Relaxed crystal structures

CsBr (Fm-3m), relaxed in r2SCAN:
{"group": "Fm-3m", "cell": {"a": 7.317}, "sites": [["Cs", "4a", 0, 0, 0], ["Br", "4b", 0.5, 0.5, 0.5]]}

Cs2HfO3 (Cmcm), relaxed in r2SCAN:
{"group": "Cmcm", "cell": {"a": 11.332, "b": 7.738, "c": 5.892}, "sites": [["Cs", "8g", 0.1628, 0.6459, 0.25], ["Hf", "4c", 0, 0.0818, 0.25], ["O", "8e", 0.1169, 0, 0], ["O", "4c", 0, 0.3285, 0.25]]}

CsGaO2 (Fd-3m), relaxed in r2SCAN:
{"group": "Fd-3m", "origin": 2, "cell": {"a": 8.409}, "sites": [["Cs", "8b", 0.375, 0.375, 0.375], ["Ga", "8a", 0.125, 0.125, 0.125], ["O", "16c", 0, 0, 0]]}

CsLuO2 (P63/mmc), relaxed in r2SCAN:
{"group": "P6_3/mmc", "cell": {"a": 3.462, "c": 13.601}, "sites": [["Cs", "2d", "1/3", "2/3", 0.75], ["Lu", "2a", 0, 0, 0], ["O", "4f", "1/3", "2/3", 0.0811]]}

CsLuO2 (R-3m), relaxed in r2SCAN:
{"group": "R-3m", "cell": {"a": 3.461, "c": 20.445}, "sites": [["Cs", "3a", 0, 0, 0], ["Lu", "3b", 0, 0, 0.5], ["O", "6c", 0, 0, 0.2206]]}

CsLuO2 (P4/nmm), relaxed in PBE:
{"group": "P4/nmm", "origin": 2, "cell": {"a": 4.212, "c": 9.787}, "sites": [["Cs", "2c", 0.25, 0.25, 0.8661], ["Lu", "2c", 0.25, 0.25, 0.4153], ["O", "2b", 0.75, 0.25, 0.5], ["O", "2c", 0.25, 0.25, 0.212]]}

Cs3TaO4 (I-42m), relaxed in r2SCAN:
{"group": "I-42m", "cell": {"a": 7.251, "c": 7.915}, "sites": [["Cs", "2b", 0, 0, 0.5], ["Cs", "4d", 0, 0.5, 0.25], ["Ta", "2a", 0, 0, 0], ["O", "8i", 0.148, 0.148, 0.1356]]}

Cs2TaO2N (Cmcm), relaxed in r2SCAN:
{"group": "Cmcm", "cell": {"a": 11.357, "b": 7.888, "c": 5.732}, "sites": [["Cs", "8g", 0.1606, 0.651, 0.25], ["Ta", "4c", 0, 0.0788, 0.25], ["O", "8e", 0.1139, 0, 0], ["N", "4c", 0, 0.3075, 0.25]]}

CsLuO2 (P3121), relaxed in r2SCAN:
{"group": "P3_121", "cell": {"a": 6.514, "c": 7.438}, "sites": [["Cs", "3b", 0.3444, 0, "5/6"], ["Lu", "3a", 0.4503, 0, "1/3"], ["O", "6c", 0.4423, 0.2762, 0.1901]]}
